Relaxed structures from a DFT study of O on N's site at the threading screw (c-type) dislocation in GaN (P63mc)

They can include metastable forms and reference structures, such as a clean host or a free molecule. Learned potentials proposed many of the starting structures, and made any amorphous part.

The defect in the dipole's cell (Ga336N335O, charge +1), relaxed in r2SCAN:
672
Lattice="17.5781 -19.2567 2.5678 20.6375 19.2567 -2.5087 0 0 10.3674" pbc="T T T"
N 15.377 13.308 -1.391
N 16.964 10.539 -1.34
N 23.313 10.562 -1.305
N 24.897 13.326 -1.293
N 20.138 10.553 -1.244
N 18.547 13.314 -1.188
N 21.724 13.322 -1.161
N 23.296 16.091 -0.991
Ga 13.748 8.7 -0.92
Ga 26.52 8.728 -0.887
N 20.121 16.081 -0.944
Ga 15.344 11.453 -0.801
Ga 15.341 5.951 -0.661
Ga 24.915 5.99 -0.677
Ga 16.939 8.704 -0.685
Ga 23.327 8.728 -0.668
Ga 24.926 11.475 -0.733
Ga 20.133 8.717 -0.599
Ga 18.536 11.458 -0.619
Ga 21.732 11.468 -0.598
Ga 16.938 14.203 -0.57
Ga 18.536 5.965 -0.511
Ga 21.726 5.98 -0.514
Ga 20.132 14.208 -0.458
Ga 23.325 14.219 -0.51
N 4.251 3.242 -0.252
Ga 16.947 3.214 -0.33
Ga 20.134 3.227 -0.28
Ga 23.312 3.247 -0.346
Ga 18.53 16.947 -0.233
Ga 21.713 16.961 -0.223
Ga 12.196 0.461 0.017
Ga 15.38 0.467 -0.011
Ga 18.559 0.471 0.002
Ga 21.723 0.484 0.011
Ga 24.858 0.517 -0.016
N 32.807 3.194 0.025
N 7.497 3.233 0.055
N 9.264 0.389 0.231
Ga 2.639 2.289 0.232
Ga 23.37 -2.264 0.379
Ga 5.832 2.288 0.35
Ga 34.468 2.257 0.397
N 28.236 -3.165 0.487
Ga 13.822 -2.284 0.478
N 9.053 5.954 0.498
N 31.227 5.953 0.483
Ga 26.54 -2.232 0.612
Ga 31.255 2.204 0.662
N 29.585 3.182 0.673
N 10.62 8.711 0.692
N 29.656 8.724 0.738
Ga 24.972 -5.019 0.781
N 8.947 -3.148 0.773
N 10.739 3.217 0.803
N 7.43 -5.928 0.917
Ga 12.242 -5.024 0.905
Ga 10.633 -2.244 0.935
Ga 9.052 2.386 0.869
Ga 7.396 5.034 0.869
Ga 32.872 5.014 0.854
N 28.068 5.954 0.936
N 12.221 5.949 0.968
N 13.791 8.704 1.036
Ga 10.65 -7.772 1.14
Ga 26.565 -7.784 1.078
N 31.374 -3.154 1.15
Ga 8.986 7.782 1.146
N 26.487 8.726 1.068
Ga 28.139 -5.011 1.188
N 15.386 11.452 1.152
N 24.9 11.493 1.222
N 5.815 -3.166 1.314
N 26.486 3.173 1.341
Ga 29.713 5.012 1.322
N 15.369 5.924 1.296
N 24.901 5.954 1.278
N 16.961 8.693 1.269
N 23.313 8.72 1.286
N 18.552 11.466 1.334
Ga 29.737 -7.79 1.443
Ga 9.063 -4.986 1.36
N 13.798 3.139 1.435
Ga 10.583 5.026 1.387
N 18.548 5.936 1.444
N 21.726 5.949 1.441
N 20.136 8.708 1.354
N 21.725 11.479 1.355
N 16.975 14.225 1.383
N 23.31 14.251 1.445
Ga 7.478 -7.772 1.497
N 34.522 -3.171 1.524
Ga 29.701 -2.28 1.522
Ga 12.162 7.789 1.533
Ga 28.115 7.8 1.546
N 20.138 14.235 1.495
N 16.968 3.168 1.627
N 23.324 3.185 1.611
Ga 13.754 10.539 1.645
Ga 31.324 -5.042 1.682
N 7.165 -0.372 1.66
N 28.113 0.351 1.687
N 20.147 3.181 1.676
Ga 26.524 10.564 1.715
N 18.549 16.992 1.72
N 21.716 17.001 1.732
Ga 5.878 -5.032 1.783
N 4.17 -0.392 1.804
Ga 28.115 2.304 1.844
Ga 26.523 5.058 1.818
Ga 15.344 7.784 1.837
Ga 24.928 7.811 1.847
Ga 15.365 13.263 1.84
Ga 7.399 -2.253 1.886
N 1.035 -0.412 1.855
N 32.924 -0.385 1.879
N 36.095 -0.42 1.926
N 15.409 0.395 1.944
N 24.951 0.415 1.95
Ga 13.749 5.029 1.865
Ga 16.948 10.53 1.89
Ga 23.334 10.559 1.925
Ga 24.931 13.316 1.935
O 29.415 -0.288 1.991
N 12.249 0.29 1.972
N 18.581 0.419 1.957
N 21.761 0.427 1.968
Ga 18.541 7.793 1.994
Ga 21.735 7.806 1.999
Ga 20.14 10.546 1.986
Ga 18.545 13.284 2.041
Ga 12.228 2.22 2.05
Ga 16.945 5.043 2.094
Ga 23.331 5.062 2.082
Ga 21.737 13.3 2.068
Ga 4.254 -2.281 2.187
Ga 32.916 -2.306 2.164
N 2.624 2.351 2.188
Ga 20.139 5.053 2.16
Ga 23.328 16.055 2.237
N 15.399 -16.034 2.313
N 18.613 -16.023 2.252
N 17.012 -2.338 2.274
N 20.203 -2.326 2.258
N 23.405 -2.323 2.339
Ga 8.807 0.344 2.305
Ga 15.376 2.288 2.314
Ga 24.924 2.317 2.28
N 5.808 2.381 2.3
Ga 20.135 16.037 2.284
N 13.834 -2.363 2.429
Ga 18.556 2.301 2.394
Ga 21.74 2.311 2.393
N 34.455 2.336 2.36
N 17.002 -13.292 2.505
N 20.213 -13.284 2.509
N 18.611 -5.072 2.481
N 21.809 -5.064 2.531
N 18.608 -10.55 2.605
N 17.009 -7.815 2.628
N 20.212 -7.808 2.614
N 15.416 -5.083 2.581
N 26.63 -2.341 2.592
Ga 2.613 0.462 2.59
Ga 5.723 0.475 2.582
N 31.254 2.397 2.65
N 13.789 -13.299 2.66
N 23.427 -13.286 2.688
N 15.401 -10.557 2.684
N 21.816 -10.545 2.681
N 25.007 -5.051 2.736
Ga 13.842 -0.46 2.749
Ga 16.998 -0.454 2.696
Ga 20.17 -0.446 2.699
Ga 23.345 -0.433 2.726
Ga 34.553 0.439 2.706
Ga 37.682 0.452 2.673
Ga 17.024 -16.975 2.806
N 13.81 -7.82 2.794
N 23.413 -7.8 2.752
Ga 26.513 -0.441 2.76
Ga 31.638 0.603 2.848
N 8.966 2.271 2.825
N 7.424 5.063 2.822
N 32.85 5.082 2.812
N 12.198 -10.545 2.912
N 25.018 -10.545 2.913
N 12.23 -5.094 2.857
N 10.678 -2.423 2.895
N 26.604 -7.788 3.034
Ga 18.609 -3.203 2.974
Ga 21.793 -3.192 3.011
Ga 4.209 3.215 2.974
Ga 15.421 -14.228 3.13
Ga 18.611 -14.221 3.06
Ga 21.797 -14.218 3.145
N 10.608 -7.776 3.097
N 28.204 -5.038 3.146
Ga 15.44 -3.212 3.063
Ga 10.716 -0.536 3.104
N 9.033 7.771 3.104
Ga 17.017 -11.472 3.237
Ga 20.203 -11.465 3.238
Ga 17.024 -5.963 3.201
Ga 20.204 -5.953 3.179
Ga 24.984 -3.174 3.186
Ga 32.899 3.223 3.237
Ga 15.429 -8.722 3.34
Ga 18.612 -8.713 3.254
Ga 21.796 -8.707 3.32
Ga 23.385 -5.945 3.308
N 9.01 -4.994 3.321
Ga 7.381 3.182 3.268
N 10.628 4.974 3.349
N 29.639 5.022 3.283
Ga 13.828 -11.472 3.389
Ga 23.386 -11.465 3.399
N 29.784 -7.788 3.4
Ga 13.851 -5.976 3.381
Ga 12.3 -3.242 3.361
Ga 24.975 -8.708 3.535
N 7.434 -7.758 3.454
N 29.921 -2.404 3.452
N 12.204 7.756 3.491
N 28.07 7.79 3.503
Ga 12.238 -8.708 3.57
Ga 26.556 -5.944 3.605
N 31.405 -5.063 3.632
N 13.79 10.534 3.6
Ga 10.65 -11.471 3.685
Ga 10.655 -5.936 3.724
N 5.845 -4.982 3.741
Ga 28.179 -3.21 3.706
Ga 8.981 5.928 3.723
Ga 31.291 5.948 3.711
N 26.489 10.561 3.67
N 7.43 -2.172 3.845
N 27.962 2.259 3.794
N 13.795 4.988 3.822
N 26.462 5.041 3.772
N 15.375 7.767 3.792
N 24.896 7.801 3.801
N 16.964 10.539 3.843
N 15.377 13.307 3.792
Ga 9.064 -8.697 3.901
Ga 28.149 -8.71 3.867
Ga 29.623 3.215 3.909
N 18.551 7.782 3.947
Ga 10.572 8.701 3.92
N 20.138 10.553 3.939
N 23.313 10.562 3.879
N 24.897 13.326 3.891
Ga 29.744 -5.964 4.034
Ga 9.08 -3.166 3.977
N 12.241 2.177 3.995
Ga 10.566 3.139 3.996
N 16.965 5.014 4.049
N 23.304 5.039 4.035
N 21.724 7.795 3.952
Ga 29.702 8.72 3.965
N 18.546 13.315 3.996
N 21.723 13.323 4.023
Ga 7.479 -5.932 4.144
N 32.99 -2.269 4.111
N 4.256 -2.233 4.143
N 20.137 5.028 4.113
Ga 29.767 -0.667 4.193
N 24.871 2.282 4.231
Ga 12.153 5.933 4.195
Ga 28.105 5.973 4.163
N 20.118 16.083 4.24
N 23.294 16.092 4.193
N 15.381 2.247 4.268
N 18.555 2.265 4.348
N 21.724 2.276 4.346
Ga 13.748 8.7 4.264
Ga 26.52 8.728 4.296
Ga 31.381 -3.287 4.392
Ga 15.345 11.453 4.382
Ga 5.899 -3.177 4.538
N 2.649 0.502 4.542
N 5.851 0.536 4.514
Ga 15.341 5.95 4.523
Ga 24.917 5.989 4.507
Ga 16.939 8.704 4.498
Ga 23.327 8.728 4.516
Ga 24.926 11.475 4.451
N 37.68 0.49 4.626
Ga 26.495 3.259 4.567
Ga 20.133 8.717 4.584
Ga 18.536 11.458 4.564
Ga 21.732 11.469 4.586
Ga 16.937 14.204 4.613
N 13.775 -0.51 4.705
N 16.974 -0.492 4.651
N 20.154 -0.483 4.653
N 23.311 -0.478 4.679
N 26.406 -0.471 4.712
N 31.341 0.382 4.698
N 34.505 0.476 4.659
Ga 13.741 3.2 4.657
Ga 18.537 5.965 4.672
Ga 21.728 5.979 4.67
Ga 20.131 14.21 4.725
Ga 23.325 14.22 4.674
N 17.013 -16.919 4.764
Ga 34.532 -3.24 4.751
Ga 23.316 3.245 4.838
N 18.598 -3.228 4.929
Ga 7.509 -0.403 4.899
Ga 27.999 0.534 4.908
N 4.252 3.242 4.931
Ga 16.948 3.214 4.854
Ga 20.137 3.226 4.904
N 18.607 -14.175 5.015
N 15.391 -3.234 5.019
N 21.804 -3.222 4.968
Ga 4.264 -0.45 5.039
Ga 18.524 16.952 4.951
Ga 21.71 16.962 4.961
N 15.407 -14.182 5.086
N 21.804 -14.165 5.098
N 20.212 -5.964 5.133
N 25.018 -3.214 5.147
Ga 1.068 -0.464 5.086
Ga 32.942 -0.54 5.135
N 10.464 -0.406 5.084
N 17.007 -11.443 5.191
N 20.21 -11.437 5.191
N 18.61 -8.704 5.207
N 17.004 -5.969 5.155
Ga 36.107 -0.481 5.161
Ga 12.196 0.462 5.201
Ga 15.38 0.467 5.172
Ga 18.561 0.471 5.186
Ga 21.729 0.484 5.195
Ga 24.869 0.518 5.173
N 7.497 3.232 5.239
N 32.818 3.212 5.198
N 13.805 -11.445 5.344
N 15.404 -8.707 5.294
N 21.816 -8.702 5.274
N 13.795 -5.966 5.337
N 23.42 -5.961 5.264
N 12.165 -3.208 5.324
N 23.413 -11.445 5.353
N 9.264 0.388 5.415
Ga 2.639 2.289 5.416
Ga 15.434 -16.056 5.54
Ga 18.612 -16.048 5.481
N 12.198 -8.706 5.526
N 25.019 -8.711 5.491
Ga 17.003 -2.285 5.503
Ga 20.189 -2.279 5.486
Ga 5.832 2.287 5.534
N 10.607 -11.468 5.642
N 26.623 -5.948 5.563
Ga 23.375 -2.264 5.564
Ga 34.472 2.261 5.583
Ga 17.018 -13.3 5.733
Ga 20.199 -13.294 5.738
N 10.59 -5.938 5.684
Ga 18.608 -5.036 5.711
N 28.263 -3.157 5.661
Ga 13.822 -2.284 5.662
N 9.053 5.954 5.682
N 31.23 5.958 5.669
Ga 18.609 -10.544 5.835
N 28.199 -8.722 5.824
Ga 20.204 -7.787 5.844
Ga 15.424 -5.039 5.811
Ga 21.794 -5.029 5.76
Ga 26.559 -2.243 5.799
Ga 13.84 -13.296 5.885
Ga 23.38 -13.299 5.914
Ga 15.426 -10.546 5.914
Ga 21.795 -10.541 5.91
N 9.02 -8.703 5.857
Ga 17.018 -7.791 5.858
Ga 31.269 2.297 5.895
N 29.582 3.205 5.851
N 10.62 8.709 5.876
N 29.656 8.726 5.921
Ga 13.832 -7.792 6.024
Ga 23.389 -7.785 5.981
N 29.791 -5.947 5.99
Ga 24.975 -5.018 5.966
N 8.947 -3.148 5.957
N 10.739 3.216 5.987
Ga 32.879 5.028 6.047
Ga 24.98 -10.551 6.14
Ga 12.239 -10.545 6.139
N 7.43 -5.928 6.101
Ga 12.242 -5.024 6.089
Ga 10.633 -2.244 6.118
Ga 9.052 2.386 6.052
Ga 7.396 5.033 6.053
N 28.064 5.96 6.118
N 12.221 5.948 6.152
N 13.791 8.701 6.22
Ga 10.65 -7.771 6.324
Ga 26.567 -7.781 6.261
N 31.372 -3.157 6.329
Ga 8.986 7.78 6.33
N 26.486 8.728 6.252
N 15.39 11.445 6.335
Ga 28.15 -4.998 6.367
N 24.9 11.494 6.406
Ga 9.063 -4.985 6.544
N 5.815 -3.166 6.497
N 26.494 3.172 6.524
Ga 29.709 5.028 6.511
N 15.37 5.923 6.479
N 24.902 5.954 6.462
N 16.962 8.69 6.452
N 20.137 8.707 6.538
N 23.313 8.72 6.469
N 18.553 11.465 6.518
N 21.726 11.479 6.539
Ga 29.738 -7.79 6.628
N 13.798 3.139 6.618
Ga 10.582 5.025 6.571
N 18.549 5.935 6.627
N 21.727 5.948 6.624
N 16.977 14.225 6.567
N 23.31 14.251 6.629
Ga 7.478 -7.772 6.681
N 34.519 -3.169 6.708
Ga 29.73 -2.213 6.74
Ga 12.162 7.788 6.717
Ga 28.114 7.804 6.731
N 20.139 14.235 6.678
N 7.163 -0.372 6.843
N 16.969 3.167 6.811
N 23.328 3.184 6.795
Ga 13.755 10.536 6.828
Ga 31.325 -5.036 6.864
N 28.241 0.36 6.897
N 20.149 3.18 6.86
Ga 26.523 10.565 6.899
N 18.55 16.991 6.904
N 21.716 17.001 6.915
Ga 5.878 -5.032 6.967
N 1.028 -0.411 7.04
N 4.167 -0.391 6.989
Ga 28.118 2.294 7.037
Ga 13.749 5.028 7.048
Ga 26.525 5.057 7.001
Ga 15.345 7.783 7.02
Ga 24.928 7.811 7.031
Ga 15.37 13.254 7.022
Ga 7.399 -2.253 7.07
N 32.883 -0.381 7.087
N 36.073 -0.414 7.116
N 15.41 0.395 7.128
N 18.583 0.419 7.141
N 24.965 0.415 7.133
Ga 16.95 10.526 7.074
Ga 23.334 10.559 7.109
Ga 24.931 13.317 7.119
N 29.533 -0.282 7.227
N 12.249 0.29 7.156
N 21.767 0.426 7.152
Ga 12.228 2.219 7.234
Ga 18.542 7.791 7.178
Ga 21.736 7.805 7.183
Ga 20.141 10.546 7.17
Ga 18.547 13.284 7.224
Ga 16.946 5.042 7.278
Ga 20.14 5.052 7.344
Ga 23.332 5.061 7.266
Ga 21.737 13.3 7.252
N 18.614 -16.023 7.436
Ga 4.253 -2.28 7.37
N 20.205 -2.326 7.442
Ga 32.907 -2.307 7.352
N 2.623 2.351 7.372
Ga 23.328 16.055 7.42
N 15.401 -16.032 7.497
N 17.013 -2.338 7.458
N 23.409 -2.322 7.523
Ga 8.806 0.344 7.489
Ga 15.377 2.288 7.497
Ga 24.929 2.316 7.464
N 34.447 2.338 7.541
N 5.808 2.381 7.483
Ga 20.136 16.037 7.467
N 13.834 -2.362 7.613
Ga 18.557 2.3 7.577
Ga 21.742 2.31 7.576
N 17.003 -13.291 7.688
N 20.214 -13.284 7.693
N 18.611 -5.072 7.665
N 21.81 -5.063 7.714
N 13.793 -13.294 7.843
N 18.608 -10.549 7.788
N 17.009 -7.815 7.811
N 20.212 -7.807 7.797
N 15.416 -5.082 7.764
N 26.645 -2.347 7.774
Ga 2.609 0.462 7.773
Ga 5.721 0.475 7.766
N 23.427 -13.287 7.872
N 15.403 -10.555 7.868
N 21.816 -10.545 7.865
N 23.413 -7.799 7.936
N 25.007 -5.05 7.921
Ga 13.842 -0.46 7.932
Ga 17 -0.454 7.88
Ga 20.173 -0.446 7.883
Ga 23.356 -0.433 7.911
Ga 26.552 -0.435 7.918
Ga 34.499 0.441 7.89
Ga 31.368 0.534 7.898
Ga 37.667 0.452 7.856
N 31.241 2.411 7.861
Ga 17.026 -16.974 7.991
N 13.811 -7.819 7.977
N 12.23 -5.093 8.041
N 8.966 2.271 8.008
N 7.424 5.063 8.006
N 32.85 5.071 8.002
N 12.199 -10.543 8.096
N 25.017 -10.547 8.096
N 10.678 -2.423 8.078
Ga 18.612 -14.22 8.244
N 26.602 -7.794 8.217
Ga 15.44 -3.212 8.247
Ga 18.61 -3.203 8.158
Ga 21.795 -3.191 8.194
Ga 4.207 3.214 8.158
Ga 15.424 -14.226 8.315
Ga 21.797 -14.219 8.329
N 10.609 -7.775 8.281
N 28.2 -5.057 8.328
Ga 10.716 -0.536 8.287
N 9.033 7.771 8.288
Ga 17.018 -11.471 8.421
Ga 20.203 -11.465 8.422
Ga 18.613 -8.713 8.438
Ga 17.025 -5.962 8.384
Ga 20.205 -5.953 8.362
Ga 24.991 -3.17 8.368
Ga 32.888 3.198 8.434
Ga 15.43 -8.72 8.524
Ga 21.796 -8.707 8.504
Ga 23.385 -5.944 8.491
N 9.01 -4.993 8.505
Ga 12.3 -3.242 8.544
Ga 7.38 3.182 8.451
N 10.627 4.974 8.532
N 29.632 5.025 8.471
Ga 13.83 -11.468 8.574
Ga 23.386 -11.466 8.583
N 7.434 -7.758 8.638
N 29.785 -7.794 8.584
Ga 13.851 -5.976 8.565
Ga 24.974 -8.71 8.718
N 29.924 -2.481 8.677
N 12.204 7.757 8.675
N 28.068 7.791 8.688
Ga 12.239 -8.706 8.754
Ga 26.552 -5.951 8.785
N 31.415 -5.083 8.815
N 13.789 10.534 8.784
Ga 10.651 -11.466 8.869
Ga 10.655 -5.935 8.908
N 5.845 -4.982 8.925
Ga 28.18 -3.235 8.888
Ga 8.98 5.928 8.906
Ga 31.29 5.944 8.893
N 26.488 10.561 8.854
Ga 28.149 -8.713 9.05
N 7.43 -2.172 9.029
N 27.951 2.256 8.991
N 13.795 4.988 9.006
N 26.459 5.042 8.956
N 15.375 7.767 8.976
N 24.895 7.802 8.985
Ga 9.064 -8.696 9.085
Ga 29.623 3.213 9.09
N 18.551 7.782 9.131
N 21.724 7.796 9.136
Ga 10.572 8.701 9.103
Ga 29.702 8.719 9.149
Ga 29.747 -5.969 9.214
Ga 9.08 -3.166 9.161
N 12.241 2.177 9.179
Ga 10.565 3.139 9.18
N 16.964 5.014 9.232
N 23.302 5.04 9.219
Ga 7.479 -5.931 9.328
N 32.988 -2.274 9.298
N 4.257 -2.233 9.326
Ga 29.709 -0.701 9.308
N 20.136 5.029 9.297
Ga 28.102 5.974 9.349
N 24.865 2.283 9.415
Ga 12.153 5.933 9.379
N 15.38 2.247 9.451
N 18.554 2.265 9.531
N 21.721 2.276 9.53
Ga 31.392 -3.31 9.58
Ga 5.899 -3.177 9.722
N 2.648 0.502 9.726
N 5.851 0.537 9.698
N 16.972 -0.492 9.834
N 20.15 -0.483 9.836
N 34.499 0.476 9.842
N 37.678 0.49 9.809
Ga 13.74 3.2 9.841
Ga 26.488 3.261 9.753
N 17.009 -16.919 9.948
Ga 34.532 -3.238 9.934
N 13.774 -0.51 9.889
N 23.301 -0.479 9.862
N 26.373 -0.484 9.873
N 31.294 0.384 9.868
N 18.596 -3.228 10.113
Ga 7.509 -0.403 10.082
Ga 27.97 0.515 10.072
N 18.606 -14.175 10.198
N 15.39 -3.234 10.203
N 21.8 -3.223 10.151
Ga 4.263 -0.449 10.222
N 15.406 -14.184 10.27
N 21.804 -14.165 10.282
N 17.004 -5.969 10.338
N 20.21 -5.964 10.317
N 25.012 -3.217 10.329
Ga 1.066 -0.463 10.267
Ga 32.902 -0.513 10.265
Ga 36.1 -0.481 10.334
N 10.464 -0.406 10.268
N 17.006 -11.444 10.375
N 20.21 -11.437 10.375
N 18.609 -8.704 10.391
N 23.418 -5.962 10.448
N 13.804 -11.447 10.529
N 23.413 -11.446 10.537
N 15.404 -8.708 10.478
N 21.815 -8.703 10.458
N 13.794 -5.966 10.521
N 12.165 -3.208 10.508
Ga 15.426 -16.06 10.723
Ga 18.609 -16.049 10.664
N 12.198 -8.707 10.71
N 25.017 -8.713 10.675
N 26.618 -5.952 10.746
Ga 17.002 -2.285 10.687
Ga 20.187 -2.279 10.669
N 10.607 -11.47 10.826
Ga 17.016 -13.302 10.917
Ga 20.198 -13.294 10.922
N 10.59 -5.938 10.867
Ga 18.607 -5.036 10.895
Ga 21.792 -5.03 10.943
Ga 18.609 -10.544 11.019
N 9.02 -8.704 11.041
N 28.198 -8.722 11.008
Ga 17.017 -7.792 11.042
Ga 20.203 -7.788 11.027
Ga 15.423 -5.04 10.995
Ga 13.837 -13.301 11.07
Ga 23.38 -13.299 11.098
Ga 15.425 -10.547 11.098
Ga 21.794 -10.542 11.094
Ga 13.832 -7.793 11.207
Ga 23.388 -7.786 11.165
N 29.788 -5.946 11.172
Ga 24.979 -10.552 11.324
Ga 12.238 -10.546 11.323
